Relaxed crystal structures

Cu2HgSnTe2S2 (C2), relaxed in r2SCAN+rVV10:
{"group": "C2", "cell": {"a": 12.928, "b": 5.87, "c": 5.886, "beta": 116}, "sites": [["Cu", "4c", 0.2498, 0, 0.3033], ["Hg", "2a", 0, 0.4863, 0], ["Sn", "2b", 0, 0.0386, 0.5], ["Te", "4c", 0.1473, 0.763, 0.8891], ["S", "4c", 0.1383, 0.251, 0.3928]]}

Cu2BeSnTe4 (I-4), relaxed in r2SCAN+rVV10:
{"group": "I-4", "cell": {"a": 5.992, "c": 11.874}, "sites": [["Cu", "2a", 0, 0, 0], ["Cu", "2c", 0, 0.5, 0.25], ["Be", "2b", 0, 0, 0.5], ["Sn", "2d", 0, 0.5, 0.75], ["Te", "8g", 0.2251, 0.259, 0.3866]]}

Cu2BeSnTe4 (I-42m), relaxed in r2SCAN+rVV10:
{"group": "I-42m", "cell": {"a": 5.956, "c": 12.002}, "sites": [["Cu", "4d", 0, 0.5, 0.25], ["Be", "2a", 0, 0, 0], ["Sn", "2b", 0, 0, 0.5], ["Te", "8i", 0.2249, 0.2249, 0.1314]]}

Cu2SnSe2S (Cmc21), relaxed in r2SCAN+rVV10:
{"group": "Cmc2_1", "cell": {"a": 11.82, "b": 6.8, "c": 6.518}, "sites": [["Cu", "8b", 0.1588, 0.174, 0], ["Sn", "4a", 0, 0.3221, 0.5049], ["Se", "8b", 0.1774, 0.1551, 0.6342], ["S", "4a", 0, 0.3222, 0.1153]]}

Cu2SnSe2S (Cc), relaxed in r2SCAN+rVV10:
{"group": "Cc", "cell": {"a": 6.849, "b": 11.848, "c": 6.859, "beta": 109.76}, "sites": [["Cu", "4a", 0.3916, 0.2396, 0.625], ["Cu", "4a", 0.375, 0.4179, 0.125], ["Sn", "4a", 0.3776, 0.0894, 0.1193], ["S", "4a", 0.0229, 0.4125, 0.0126], ["Se", "4a", 0.9832, 0.0865, 0.997], ["Se", "4a", 0.5189, 0.2621, 0.9938]]}

Ag2BeSnS4 (I-42m), relaxed in r2SCAN+rVV10:
{"group": "I-42m", "cell": {"a": 5.222, "c": 12.225}, "sites": [["Ag", "4d", 0, 0.5, 0.25], ["Be", "2a", 0, 0, 0], ["Sn", "2b", 0, 0, 0.5], ["S", "8i", 0.2253, 0.2253, 0.1084]]}

Ag2BeSnS4 (I-4), relaxed in r2SCAN+rVV10:
{"group": "I-4", "cell": {"a": 5.713, "c": 10.25}, "sites": [["Ag", "2a", 0, 0, 0], ["Ag", "2c", 0, 0.5, 0.25], ["Be", "2b", 0, 0, 0.5], ["Sn", "2d", 0, 0.5, 0.75], ["S", "8g", 0.2269, 0.209, 0.3869]]}

Cu2HgSnTe2S2 (P1), relaxed in r2SCAN+rVV10:
{"group": "P1", "cell": {"a": 5.842, "b": 5.85, "c": 7.16, "alpha": 66.46, "beta": 65.6, "gamma": 89.99}, "sites": [["Cu", "1a", 0.7643, 0.1963, 0.4991], ["Cu", "1a", 0.955, 0, 0], ["Hg", "1a", 0.5404, 0.5046, 0.9978], ["Sn", "1a", 0.2648, 0.7772, 0.4993], ["Te", "1a", 0.0922, 0.6269, 0.2496], ["Te", "1a", 0.3762, 0.3302, 0.7531], ["S", "1a", 0.6593, 0.1137, 0.2553], ["S", "1a", 0.8963, 0.9092, 0.7398]]}

In2SnTe (I-42d), relaxed in r2SCANh:
{"group": "I-42d", "cell": {"a": 6.582, "c": 13.359}, "sites": [["In", "8d", 0.2293, 0.25, 0.125], ["Sn", "4a", 0, 0, 0], ["Te", "4b", 0, 0, 0.5]]}
